Relaxed structures from a DFT study of a Si dangling bond (backed by three Si, a centre of the Pb family) near the interface of SiO2 on Si(110)

They can include metastable forms and reference structures, such as a clean host or a free molecule. Learned potentials proposed many of the starting structures, and made any amorphous part.

A periodic cell (H11O146Si304, net moment 1 μB), relaxed in HSE06:
461
Lattice="10.8886 11.5491 0 -10.8886 11.5491 0 -0.1241 0.8352 31.0585" pbc="T T T"
Si 1.528 4.094 0.547
Si 1.528 15.643 0.547
Si -9.377 11.863 0.642
Si 1.511 11.863 0.642
Si 2.87 6.047 0.692
Si -2.928 6.086 0.655
Si 1.443 7.899 0.692
Si -8.158 9.867 0.736
Si 2.731 9.867 0.736
Si -2.957 13.715 0.654
Si 7.931 13.715 0.654
Si -2.928 17.635 0.655
Si 2.87 17.596 0.692
Si 1.443 19.448 0.692
Si -2.827 9.931 0.82
Si 8.062 9.932 0.82
Si -7.975 13.749 0.79
Si 2.913 13.749 0.791
Si -4.203 8.037 0.874
Si 6.686 8.037 0.874
Si -4.261 11.768 0.856
Si 6.627 11.768 0.856
Si -4.211 15.687 0.872
Si 6.677 15.687 0.872
Si 0.031 4.119 2.443
Si 0.031 15.668 2.444
Si 0.014 0.298 2.51
Si -1.38 2.202 2.453
Si -1.367 6.042 2.462
Si 0.014 11.847 2.51
Si -1.38 13.751 2.453
Si -1.367 17.591 2.462
Si -0.004 7.959 2.564
Si -1.344 9.909 2.627
Si -0.004 19.508 2.564
Si -1.344 21.458 2.627
Si 4.074 6.04 2.711
Si -6.89 9.883 2.718
Si 3.998 9.883 2.718
Si 4.073 17.589 2.711
Si -5.505 7.993 2.791
Si 5.383 7.993 2.791
Si -5.541 11.8 2.785
Si 5.347 11.8 2.785
Si -6.828 13.758 2.807
Si 4.06 13.758 2.808
Si -5.484 15.672 2.802
Si 5.405 15.672 2.802
Si 1.289 4.128 4.48
Si -2.697 6.043 4.466
Si 1.3 7.964 4.54
Si -9.592 11.831 4.517
Si 1.296 11.831 4.517
Si -2.701 13.746 4.462
Si 8.188 13.746 4.461
Si 1.289 15.677 4.481
Si -2.697 17.592 4.466
Si 1.3 19.513 4.54
Si 2.655 6.044 4.565
Si -4.056 7.97 4.608
Si 6.833 7.97 4.609
Si -8.252 9.897 4.596
Si -2.704 9.9 4.562
Si 2.636 9.897 4.596
Si 8.185 9.9 4.562
Si -4.065 11.82 4.588
Si 6.824 11.82 4.588
Si -8.252 13.756 4.626
Si 2.636 13.756 4.628
Si -4.047 15.672 4.612
Si 6.841 15.672 4.612
Si 2.655 17.593 4.565
Si -1.386 2.196 6.424
Si -0.038 4.126 6.427
Si -1.389 6.05 6.432
Si -1.386 13.745 6.425
Si -0.037 15.675 6.429
Si -1.388 17.599 6.432
Si -0.032 0.274 6.459
Si 4.061 6.043 6.463
Si -5.462 7.97 6.496
Si -0.032 7.968 6.477
Si 5.427 7.97 6.496
Si -6.829 9.898 6.478
Si -1.379 9.897 6.494
Si 4.059 9.898 6.478
Si -5.462 11.826 6.484
Si -0.033 11.824 6.461
Si 5.426 11.826 6.484
Si -6.828 13.753 6.494
Si 4.06 13.753 6.497
Si -5.455 15.673 6.495
Si 5.433 15.672 6.495
Si 4.061 17.592 6.463
Si -0.032 19.517 6.477
Si -1.379 21.446 6.493
Si 1.34 4.125 8.351
Si 2.707 6.046 8.385
Si -2.756 6.051 8.358
Si -4.117 7.973 8.422
Si 1.349 7.971 8.389
Si 6.772 7.973 8.422
Si -8.18 9.897 8.407
Si -2.756 9.896 8.4
Si 2.708 9.897 8.407
Si 8.133 9.896 8.399
Si -9.541 11.822 8.376
Si -4.113 11.823 8.405
Si 1.347 11.823 8.378
Si 6.776 11.823 8.404
Si -8.186 13.75 8.403
Si -2.752 13.747 8.354
Si 2.703 13.75 8.407
Si 8.136 13.747 8.352
Si -4.109 15.673 8.412
Si 1.34 15.673 8.353
Si 6.779 15.672 8.412
Si -2.756 17.6 8.358
Si 2.706 17.595 8.386
Si 1.349 19.52 8.388
Si -1.382 2.196 10.269
Si -0.028 4.127 10.271
Si 4.062 6.05 10.311
Si -1.385 6.054 10.272
Si -5.468 7.974 10.349
Si -0.016 7.973 10.312
Si 5.42 7.974 10.349
Si -6.829 9.896 10.339
Si -1.379 9.895 10.306
Si 4.059 9.896 10.339
Si -10.911 11.819 10.295
Si -5.472 11.821 10.323
Si -0.023 11.82 10.298
Si 5.417 11.821 10.322
Si -6.831 13.747 10.321
Si -1.383 13.745 10.272
Si 4.057 13.747 10.326
Si -5.471 15.672 10.327
Si -0.028 15.676 10.273
Si 5.418 15.672 10.327
Si -1.385 17.603 10.273
Si 4.061 17.598 10.311
Si -0.015 19.522 10.312
Si -1.378 21.443 10.305
Si 1.331 4.131 12.196
Si -2.742 6.054 12.196
Si 2.698 6.052 12.222
Si 1.338 7.975 12.248
Si -2.73 9.895 12.23
Si 8.16 9.895 12.229
Si -9.557 11.812 12.226
Si -4.1 11.81 12.231
Si 1.331 11.813 12.23
Si 6.791 11.81 12.227
Si -8.211 13.745 12.219
Si -2.748 13.743 12.193
Si 2.678 13.745 12.227
Si 8.142 13.743 12.19
Si -4.1 15.675 12.235
Si 1.331 15.68 12.2
Si 6.79 15.675 12.232
Si -2.743 17.603 12.197
Si 2.698 17.601 12.223
Si 1.338 19.525 12.248
Si -4.101 7.983 12.271
Si 6.788 7.983 12.271
Si -8.189 9.898 12.265
Si 2.699 9.898 12.265
Si -1.364 2.19 14.085
Si -0.026 4.123 14.114
Si -1.386 6.059 14.11
Si 4.084 6.069 14.125
Si -5.472 11.821 14.143
Si 5.42 11.82 14.139
Si -6.82 13.731 14.107
Si -1.368 13.74 14.09
Si 4.071 13.731 14.114
Si -5.481 15.661 14.143
Si -0.027 15.672 14.118
Si 5.41 15.661 14.139
Si -1.384 17.61 14.109
Si 4.084 17.617 14.125
Si -5.47 7.992 14.202
Si -0.018 7.973 14.181
Si 5.419 7.994 14.202
Si -6.849 9.9 14.214
Si -1.387 9.887 14.162
Si 4.04 9.902 14.214
Si -0.023 11.814 14.156
Si -0.017 19.524 14.18
Si -1.387 21.438 14.162
Si -0.021 23.363 14.153
Si 1.463 4.106 15.94
Si 1.463 15.653 15.943
Si -2.814 6.051 15.972
Si 2.716 6.067 16.019
Si -2.811 9.9 16.04
Si 8.078 9.903 16.042
Si -4.102 11.85 16.047
Si 6.788 11.852 16.044
Si -2.681 13.748 16.019
Si 8.213 13.747 16.013
Si -4.098 15.644 16.038
Si 6.791 15.64 16.036
Si -2.813 17.604 15.969
Si 2.717 17.614 16.02
Si 1.298 7.966 16.147
Si -9.561 11.845 16.089
Si 1.328 11.847 16.09
Si -8.119 13.713 16.05
Si 2.773 13.712 16.052
Si 1.299 19.513 16.146
Si -4.184 7.983 16.186
Si 6.705 7.986 16.185
Si -8.222 9.895 16.161
Si 2.668 9.896 16.162
Si 0.18 4.191 17.84
Si -1.384 5.934 17.789
Si 0.176 15.743 17.842
Si -1.387 17.485 17.787
Si -1.248 2.33 17.909
Si -1.474 9.965 17.943
Si -6.726 13.728 17.934
Si -1.25 13.879 17.912
Si -1.471 21.516 17.944
Si 4.03 5.979 17.957
Si -0.216 7.962 17.991
Si -5.436 11.782 17.992
Si -0.046 11.821 18.022
Si 5.459 11.791 17.986
Si 4.128 13.727 17.99
Si -5.428 15.66 17.994
Si 5.465 15.651 17.988
Si 4.036 17.521 17.955
Si -0.215 19.51 17.99
Si -0.044 23.373 18.021
Si 3.986 9.976 18.147
Si -5.612 7.933 18.153
Si 5.278 7.936 18.153
Si -6.91 9.969 18.15
O -2.295 5.506 19.102
O -2.286 14.308 19.123
O 8.604 14.308 19.119
O -2.299 17.056 19.099
H 3.226 13.738 19.178
O 1.005 4.33 19.274
O 3.101 5.924 19.308
O -2.352 10.105 19.336
O 8.541 10.104 19.338
O -4.47 11.695 19.319
O 6.424 11.695 19.316
O 0.995 15.888 19.279
O 3.109 17.457 19.308
O -10.026 11.619 19.379
O 0.856 11.609 19.381
O -4.511 15.671 19.368
O 6.38 15.67 19.366
O -7.769 10.286 19.533
O 3.127 10.3 19.529
O -4.816 7.668 19.589
O 6.073 7.669 19.588
Si -2.926 4.134 19.689
Si -2.928 15.685 19.69
Si 1.903 5.321 20.195
Si -3.459 10.844 20.244
Si 7.432 10.845 20.242
Si 1.904 16.872 20.197
Si 0.283 7.919 20.274
Si -9.132 10.667 20.339
Si 1.761 10.665 20.338
Si 0.281 19.47 20.273
O 1.064 9.264 20.726
O 1.044 20.824 20.726
O 1.037 6.561 20.759
O 1.051 18.121 20.759
H -1.035 7.941 20.932
H -1.039 19.476 20.928
Si -4.781 8.18 21.116
Si 6.109 8.182 21.115
O -4.219 9.694 21.086
O 6.67 9.696 21.084
O -2.594 4.128 21.244
O -2.597 15.681 21.244
O -2.812 11.887 21.292
O 8.078 11.888 21.292
O 2.486 4.509 21.449
O 2.48 16.057 21.453
O -8.958 11.459 21.724
O 1.931 11.459 21.724
O -6.257 8.223 21.791
O 4.633 8.225 21.791
O -3.909 7.203 22.088
O -3.907 18.754 22.088
O -5.956 15.505 22.344
O 4.931 15.506 22.345
O -7.827 13.645 22.353
O 3.061 13.645 22.356
Si -7.551 15.226 22.511
Si 3.336 15.227 22.513
Si -2.172 4.594 22.709
Si -2.172 16.143 22.709
O -1.71 6.151 22.792
Si -3.197 12.371 22.786
Si 7.692 12.372 22.785
O -4.287 13.552 22.787
O 6.6 13.553 22.786
O -1.71 17.701 22.794
Si -8.83 12.521 22.932
Si 2.058 12.521 22.932
O -0.945 3.706 23.237
O -0.946 15.254 23.235
Si -2.791 7.261 23.278
Si -2.791 18.811 23.279
O 0.686 1.679 23.422
Si -6.44 8.338 23.396
Si 4.45 8.339 23.396
O -2.471 8.852 23.444
O 0.686 13.227 23.421
Si -4.819 14.954 23.369
Si 6.069 14.955 23.368
O -2.471 20.403 23.445
O -3.541 4.377 23.566
O -3.88 11.149 23.556
O 7.01 11.15 23.555
O -1.871 12.811 23.566
O 9.017 12.813 23.565
O -3.54 15.926 23.568
O -7.669 9.292 23.764
O 3.219 9.293 23.764
Si -0.696 2.282 23.966
O 2.928 4.042 24.043
O 4.103 6.871 24.002
O -5.06 8.906 24.038
O 5.829 8.908 24.038
Si -0.697 13.83 23.966
O 2.928 15.592 24.046
O 4.102 18.419 24.002
Si -3.657 9.703 24.191
Si 7.232 9.704 24.191
O -8.218 11.777 24.236
O 2.669 11.777 24.237
H 0.39 9.189 24.639
O 0.797 10.055 24.623
H 0.39 20.74 24.64
O 0.798 21.605 24.621
O -3.049 6.838 24.841
Si -8.496 10.268 24.755
Si 2.392 10.267 24.756
O -5.554 14.819 24.815
O 5.335 14.819 24.815
O -3.049 18.389 24.842
Si -7 15.342 25.332
Si 3.889 15.342 25.334
Si 3.6 6.696 25.534
Si 3.6 18.245 25.535
O -0.781 2.533 25.572
O 1.999 6.955 25.647
O -0.781 14.082 25.572
O 1.999 18.503 25.648
O -3.282 9.927 25.744
O 7.608 9.929 25.744
O -0.599 7.149 25.939
O -0.599 18.698 25.939
O -1.821 4.879 26.138
O 3.995 5.228 26.081
Si -2.079 6.472 26.088
O -1.822 16.428 26.138
O 3.997 16.777 26.083
Si -2.079 18.022 26.088
O -8.004 10.027 26.285
O 2.885 10.027 26.285
H -4.204 12.257 26.275
H 6.683 12.257 26.275
O -7.632 14.23 26.301
O 3.258 14.23 26.302
O -6.526 7.837 26.372
O 4.363 7.836 26.373
Si 0.809 7.031 26.735
Si 0.809 18.58 26.736
Si -1.422 3.437 26.751
Si -4.102 10.887 26.775
Si 6.786 10.887 26.775
Si -1.422 14.987 26.75
O -5.56 10.262 26.965
O 5.329 10.261 26.966
Si -6.804 9.272 27.065
Si 4.084 9.271 27.065
O -2.761 7.032 27.438
O -2.748 14.351 27.439
O 8.14 14.351 27.439
O -2.76 18.582 27.438
O -9.497 12.844 27.605
O 1.391 12.844 27.606
O 0.893 5.759 27.695
O 1.016 8.301 27.696
Si -8.226 13.825 27.734
Si 2.662 13.825 27.735
O 0.892 17.309 27.697
O 1.016 19.85 27.696
O -0.394 3.586 27.994
O -0.394 15.135 27.993
O -3.383 10.871 28.22
O 7.505 10.872 28.22
O -1.003 12.018 28.38
O 9.886 12.018 28.38
O 2.189 3.624 28.499
O -1.188 9.421 28.53
O 2.189 15.174 28.5
O -1.188 20.971 28.53
Si 0.81 4.455 28.616
O -7.017 8.896 28.627
O 3.872 8.896 28.628
O -7.124 13.043 28.624
O 3.764 13.043 28.626
Si 0.809 16.004 28.616
O -3.506 4.955 28.734
O -3.506 16.504 28.734
Si -3.475 6.551 28.798
Si -10.327 12.111 28.777
Si 0.561 12.11 28.777
Si -3.426 14.909 28.801
Si 7.462 14.909 28.801
Si -3.474 18.1 28.798
O -4.984 7.135 28.878
Si 0.373 9.174 28.874
O 1.13 10.603 28.944
Si -1.946 10.802 28.899
Si 8.943 10.803 28.899
O -4.946 14.395 28.889
O 5.942 14.395 28.889
O -4.983 18.683 28.878
Si 0.373 20.723 28.874
O 1.13 22.152 28.944
Si -6.13 7.992 29.64
Si 4.759 7.992 29.641
Si -6.078 13.61 29.713
Si 4.811 13.61 29.714
O -2.603 6.986 30.105
O -2.579 14.475 30.124
O 8.309 14.475 30.124
O -2.603 18.535 30.105
O 0.576 4.848 30.166
O -10.195 12.864 30.204
O 0.694 12.864 30.204
O 0.575 16.396 30.166
O 0.496 8.502 30.333
O 0.496 20.051 30.334
O 3.755 7.003 30.441
O 3.755 18.553 30.441
O -2.061 10.883 30.501
O 8.828 10.884 30.501
O -5.363 12.447 30.575
O 5.526 12.447 30.575
O -5.374 8.985 30.661
O 5.514 8.985 30.661
H -7.339 10.705 30.654
H 3.549 10.705 30.654
O -6.889 14.579 30.72
O 4 14.579 30.722
H -5.298 16.575 30.802
H 5.59 16.575 30.802

A periodic cell (H11O146Si304, charge -1), relaxed in HSE06:
461
Lattice="10.8886 11.5491 0 -10.8886 11.5491 0 -0.1241 0.8352 31.0585" pbc="T T T"
Si 1.527 4.094 0.545
Si 1.527 15.643 0.545
Si -9.377 11.863 0.644
Si 1.512 11.863 0.644
Si 2.87 6.047 0.693
Si -2.927 6.087 0.654
Si 1.443 7.899 0.693
Si -8.157 9.867 0.738
Si 2.731 9.867 0.738
Si -2.956 13.715 0.654
Si 7.933 13.715 0.654
Si -2.928 17.636 0.654
Si 2.869 17.596 0.693
Si 1.443 19.449 0.693
Si -2.827 9.933 0.82
Si 8.061 9.932 0.82
Si -7.976 13.75 0.791
Si 2.913 13.75 0.791
Si -4.203 8.037 0.874
Si 6.685 8.037 0.873
Si -4.262 11.769 0.857
Si 6.627 11.769 0.856
Si -4.211 15.687 0.872
Si 6.678 15.687 0.872
Si 0.032 4.119 2.444
Si 0.032 15.668 2.443
Si 0.015 0.298 2.512
Si -1.379 2.202 2.454
Si -1.367 6.042 2.462
Si 0.014 11.848 2.511
Si -1.38 13.751 2.454
Si -1.367 17.591 2.462
Si -0.004 7.96 2.565
Si -1.345 9.909 2.628
Si -0.004 19.509 2.565
Si -1.345 21.458 2.628
Si 4.073 6.04 2.712
Si -6.889 9.883 2.72
Si 3.999 9.883 2.72
Si 4.073 17.589 2.712
Si -5.504 7.993 2.791
Si 5.384 7.993 2.791
Si -5.541 11.801 2.786
Si 5.348 11.8 2.786
Si -6.829 13.759 2.808
Si 4.061 13.759 2.808
Si -5.483 15.672 2.803
Si 5.406 15.672 2.803
Si 1.289 4.128 4.482
Si -2.696 6.043 4.468
Si 1.3 7.964 4.542
Si -9.592 11.831 4.52
Si 1.297 11.831 4.519
Si -2.7 13.746 4.464
Si 8.189 13.746 4.464
Si 1.289 15.677 4.481
Si -2.696 17.592 4.468
Si 1.3 19.514 4.542
Si 2.656 6.044 4.567
Si -4.055 7.97 4.61
Si 6.833 7.97 4.61
Si -8.251 9.897 4.599
Si -2.703 9.9 4.564
Si 2.637 9.897 4.598
Si 8.186 9.9 4.564
Si -4.065 11.82 4.591
Si 6.824 11.82 4.59
Si -8.251 13.756 4.629
Si 2.637 13.756 4.628
Si -4.048 15.672 4.614
Si 6.842 15.672 4.614
Si 2.656 17.593 4.567
Si -1.385 2.196 6.428
Si -0.036 4.126 6.432
Si -1.388 6.05 6.435
Si -1.386 13.745 6.427
Si -0.037 15.675 6.43
Si -1.388 17.599 6.435
Si -0.031 0.274 6.464
Si 4.061 6.043 6.466
Si -5.461 7.97 6.499
Si -0.031 7.968 6.48
Si 5.428 7.969 6.499
Si -6.829 9.898 6.482
Si -1.379 9.896 6.496
Si 4.06 9.898 6.481
Si -5.461 11.826 6.488
Si -0.032 11.823 6.462
Si 5.427 11.825 6.487
Si -6.829 13.752 6.5
Si 4.061 13.752 6.499
Si -5.454 15.672 6.499
Si 5.434 15.672 6.498
Si 4.061 17.592 6.466
Si -0.031 19.517 6.48
Si -1.379 21.446 6.496
Si 1.341 4.123 8.358
Si 2.708 6.045 8.39
Si -2.754 6.05 8.362
Si -4.116 7.973 8.425
Si 1.35 7.97 8.392
Si 6.773 7.972 8.425
Si -8.178 9.897 8.412
Si -2.755 9.896 8.403
Si 2.71 9.896 8.41
Si 8.134 9.895 8.404
Si -9.54 11.823 8.383
Si -4.113 11.823 8.41
Si 1.348 11.822 8.38
Si 6.777 11.822 8.408
Si -8.183 13.749 8.412
Si -2.752 13.747 8.357
Si 2.704 13.749 8.409
Si 8.138 13.746 8.357
Si -4.11 15.672 8.417
Si 1.341 15.673 8.355
Si 6.78 15.672 8.415
Si -2.755 17.599 8.362
Si 2.707 17.595 8.389
Si 1.349 19.521 8.393
Si -1.381 2.196 10.274
Si -0.024 4.125 10.281
Si 4.062 6.047 10.317
Si -1.383 6.052 10.277
Si -0.014 7.972 10.316
Si -6.828 9.897 10.345
Si -1.378 9.893 10.31
Si 4.061 9.894 10.342
Si -10.908 11.819 10.304
Si -5.471 11.822 10.331
Si -0.022 11.819 10.299
Si 5.418 11.82 10.327
Si -6.834 13.746 10.335
Si -1.383 13.745 10.275
Si 4.059 13.747 10.329
Si -5.47 15.67 10.334
Si -0.027 15.675 10.275
Si 5.419 15.672 10.331
Si -1.385 17.603 10.278
Si 4.063 17.599 10.315
Si -0.014 19.521 10.317
Si -1.377 21.444 10.31
Si -5.466 7.974 10.353
Si 5.422 7.972 10.353
Si 1.333 4.126 12.208
Si 2.7 6.047 12.23
Si -2.737 6.053 12.203
Si -2.73 9.897 12.234
Si 8.163 9.894 12.237
Si -9.555 11.816 12.237
Si -4.102 11.81 12.24
Si 1.332 11.81 12.231
Si 6.794 11.809 12.232
Si -8.203 13.744 12.244
Si -2.749 13.742 12.195
Si 2.677 13.744 12.228
Si 8.146 13.742 12.197
Si -4.103 15.673 12.243
Si 1.331 15.68 12.202
Si 6.793 15.674 12.235
Si -2.743 17.599 12.201
Si 2.697 17.601 12.226
Si -4.098 7.982 12.276
Si 1.338 7.971 12.254
Si 6.79 7.981 12.276
Si -8.187 9.9 12.272
Si 2.699 9.895 12.268
Si 1.339 19.527 12.254
Si -1.356 2.189 14.09
Si -0.009 4.117 14.138
Si -1.377 6.051 14.116
Si 4.083 6.057 14.133
Si 5.419 11.816 14.141
Si -1.369 13.738 14.093
Si 4.072 13.729 14.115
Si -0.031 15.671 14.117
Si 5.41 15.662 14.141
Si -1.39 17.608 14.117
Si 4.086 17.62 14.127
Si -5.472 7.999 14.204
Si -0.021 7.974 14.185
Si 5.416 7.984 14.204
Si -6.848 9.91 14.221
Si -1.392 9.887 14.169
Si 4.042 9.895 14.215
Si -5.469 11.832 14.155
Si -0.026 11.812 14.153
Si -6.836 13.73 14.15
Si -5.479 15.648 14.152
Si -0.02 19.521 14.185
Si -1.379 21.443 14.169
Si -0.006 23.367 14.174
Si 1.463 15.656 15.939
Si 1.499 4.067 15.955
Si -2.818 6.057 15.969
Si 2.715 6.054 16.029
Si -2.826 9.92 16.04
Si 8.073 9.894 16.04
Si 6.79 11.848 16.045
Si -2.693 13.745 16.012
Si 2.769 13.712 16.05
Si 8.215 13.745 16.015
Si 6.795 15.64 16.034
Si -2.828 17.582 15.971
Si 2.715 17.618 16.02
Si 1.3 7.956 16.148
Si 1.328 11.842 16.087
Si -9.524 11.883 16.099
Si -4.132 11.86 16.084
Si -4.124 15.63 16.067
Si 1.301 19.52 16.147
Si -4.184 7.991 16.184
Si 6.703 7.975 16.186
Si -8.223 9.906 16.167
Si 2.664 9.89 16.159
Si -8.022 13.713 16.167
Si 0.186 4.191 17.836
Si -1.382 5.93 17.778
Si 0.171 15.742 17.835
Si -1.396 17.482 17.787
Si -1.241 2.328 17.909
Si -1.483 9.969 17.939
Si -1.253 13.878 17.899
Si -1.468 21.52 17.934
Si 4.051 5.918 17.951
Si -0.222 7.963 17.988
Si -0.05 11.823 18.015
Si 5.453 11.781 17.982
Si -5.502 11.913 18.009
Si 4.131 13.725 17.983
Si -5.491 15.523 17.998
Si 5.463 15.656 17.982
Si 4.041 17.534 17.952
Si -0.22 19.51 17.989
Si -0.032 23.371 18.014
Si 5.265 7.903 18.146
Si -5.621 7.961 18.144
Si -6.893 10.017 18.142
Si 3.985 9.957 18.143
Si -6.976 13.731 18.297
O -2.293 5.502 19.094
O -2.271 14.302 19.125
O 8.605 14.303 19.119
O -2.308 17.047 19.096
H 3.229 13.737 19.173
O 0.953 4.363 19.297
O 3.102 5.902 19.298
O -2.368 10.118 19.327
O 8.542 10.11 19.33
O -4.488 11.723 19.312
O 6.414 11.689 19.317
O 1 15.884 19.269
O 3.112 17.459 19.307
O -10.062 11.589 19.398
O 0.861 11.621 19.374
O -4.521 15.634 19.35
O 6.38 15.668 19.36
O -7.781 10.268 19.526
O 3.122 10.291 19.525
O -4.822 7.677 19.581
O 6.07 7.665 19.585
Si -2.925 4.132 19.68
Si -2.948 15.671 19.673
Si 1.902 5.322 20.193
Si 7.431 10.842 20.235
Si -3.483 10.867 20.221
Si 1.903 16.871 20.186
Si 0.287 7.92 20.268
Si -9.132 10.659 20.338
Si 1.758 10.668 20.328
Si 0.283 19.47 20.271
O 1.045 9.28 20.724
O 1.053 20.811 20.749
O 1.068 6.585 20.766
O 1.046 18.113 20.754
H -1.031 7.93 20.93
H -1.037 19.475 20.927
Si -4.784 8.195 21.102
Si 6.107 8.179 21.107
O -4.232 9.711 21.076
O 6.678 9.69 21.084
O -2.601 4.129 21.239
O -2.615 15.679 21.234
O -2.82 11.891 21.284
O 8.072 11.887 21.288
O 2.477 16.055 21.447
O 2.466 4.513 21.461
O -8.957 11.451 21.729
O 1.934 11.462 21.718
O -6.257 8.227 21.79
O 4.632 8.231 21.788
O -3.909 7.218 22.079
O -3.917 18.752 22.09
O -5.963 15.512 22.346
O 4.928 15.508 22.342
O -7.826 13.643 22.373
O 3.062 13.646 22.36
Si -7.558 15.227 22.504
Si 3.333 15.229 22.507
Si -2.175 4.594 22.7
Si -2.183 16.14 22.693
O -1.716 6.153 22.789
Si -3.204 12.372 22.775
Si 7.687 12.372 22.779
O -4.294 13.553 22.79
O 6.592 13.55 22.784
O -1.716 17.698 22.789
Si -8.833 12.517 22.93
Si 2.054 12.52 22.927
O -0.948 3.708 23.233
O -0.954 15.253 23.224
Si -2.795 7.266 23.269
Si -2.796 18.807 23.273
O 0.68 1.672 23.42
Si -6.437 8.34 23.392
Si 4.449 8.34 23.39
O -2.469 8.856 23.445
O 0.681 13.227 23.416
Si -4.825 14.957 23.364
Si 6.067 14.955 23.363
O -2.474 20.399 23.442
O -3.542 4.376 23.563
O -3.882 11.152 23.554
O 7.009 11.15 23.555
O -1.877 12.809 23.559
O 9.009 12.818 23.563
O -3.544 15.927 23.565
O -7.67 9.288 23.767
O 3.215 9.291 23.761
Si -0.7 2.283 23.959
O 2.925 4.049 24.042
O 4.103 6.874 24
O -5.06 8.908 24.041
O 5.824 8.911 24.04
Si -0.704 13.831 23.954
O 2.925 15.597 24.041
O 4.106 18.421 24.002
Si -3.657 9.707 24.186
Si 7.231 9.703 24.186
O -8.231 11.775 24.244
O 2.661 11.777 24.236
H 0.418 20.707 24.527
H 0.404 9.173 24.565
O 0.795 10.043 24.632
O 0.797 21.578 24.64
O -3.053 6.841 24.835
Si -8.498 10.263 24.755
Si 2.39 10.265 24.752
O -5.555 14.823 24.815
O 5.333 14.822 24.811
O -3.053 18.388 24.839
Si -7.003 15.345 25.326
Si 3.887 15.345 25.327
Si 3.598 6.696 25.53
Si 3.6 18.246 25.531
O -0.784 2.535 25.567
O 1.996 6.959 25.643
O -0.785 14.084 25.563
O 1.998 18.505 25.643
O -3.282 9.931 25.741
O 7.607 9.927 25.741
O -0.602 7.146 25.936
O -0.602 18.693 25.938
O -1.829 4.879 26.136
O 3.991 5.229 26.081
Si -2.084 6.473 26.081
O -1.829 16.427 26.139
O 3.993 16.777 26.081
Si -2.083 18.02 26.084
O -8 10.03 26.286
O 2.888 10.031 26.282
H -4.214 12.257 26.273
H 6.68 12.255 26.271
O -7.632 14.233 26.299
O 3.257 14.231 26.297
O -6.528 7.834 26.376
O 4.359 7.835 26.373
Si -1.424 3.439 26.745
Si 0.807 7.035 26.73
Si -1.423 14.986 26.744
Si 0.807 18.583 26.73
Si -4.103 10.888 26.772
Si 6.787 10.885 26.771
O -5.556 10.255 26.973
O 5.331 10.257 26.97
Si -6.805 9.27 27.065
Si 4.084 9.271 27.063
O -2.765 7.033 27.433
O -2.745 14.349 27.44
O 8.142 14.351 27.44
O -2.763 18.582 27.436
O -9.497 12.846 27.606
O 1.394 12.845 27.605
O 0.894 5.764 27.694
O 1.014 8.303 27.693
Si -8.226 13.829 27.731
Si 2.664 13.827 27.73
O 0.895 17.311 27.693
O 1.015 19.85 27.695
O -0.394 3.591 27.988
O -0.391 15.135 27.985
O -3.38 10.878 28.216
O 7.508 10.875 28.215
O -1 12.021 28.381
O 9.888 12.02 28.381
O 2.188 3.627 28.498
O -1.188 9.425 28.531
O 2.191 15.175 28.496
O -1.187 20.972 28.531
Si 0.809 4.459 28.611
O -7.02 8.895 28.629
O 3.87 8.896 28.626
O -7.124 13.046 28.623
O 3.767 13.046 28.622
Si 0.81 16.006 28.61
O -3.504 4.956 28.734
O -3.505 16.503 28.733
Si -3.475 6.552 28.795
Si -10.325 12.111 28.776
Si 0.564 12.112 28.777
Si -3.424 14.909 28.801
Si 7.465 14.91 28.801
Si -3.475 18.1 28.796
O -4.985 7.133 28.878
Si 0.374 9.175 28.872
O 1.132 10.604 28.943
Si -1.945 10.806 28.898
Si 8.944 10.805 28.898
O -4.944 14.395 28.89
O 5.944 14.398 28.89
O -4.985 18.682 28.878
Si 0.374 20.724 28.872
O 1.132 22.153 28.942
Si -6.13 7.991 29.64
Si 4.758 7.992 29.639
Si -6.078 13.612 29.713
Si 4.812 13.612 29.713
O -2.603 6.988 30.102
O -2.577 14.476 30.124
O 8.311 14.476 30.124
O -2.604 18.536 30.103
O 0.575 4.85 30.163
O -10.194 12.863 30.205
O 0.697 12.865 30.204
O 0.576 16.396 30.162
O 0.497 8.503 30.332
O 0.497 20.053 30.332
O 3.755 7.004 30.441
O 3.756 18.552 30.442
O -2.063 10.887 30.5
O 8.825 10.886 30.5
O -5.365 12.448 30.575
O 5.526 12.449 30.574
O -5.374 8.985 30.66
O 5.515 8.985 30.659
H -7.34 10.705 30.655
H 3.548 10.705 30.654
O -6.889 14.581 30.72
O 3.999 14.58 30.719
H -5.297 16.575 30.802
H 5.592 16.574 30.802
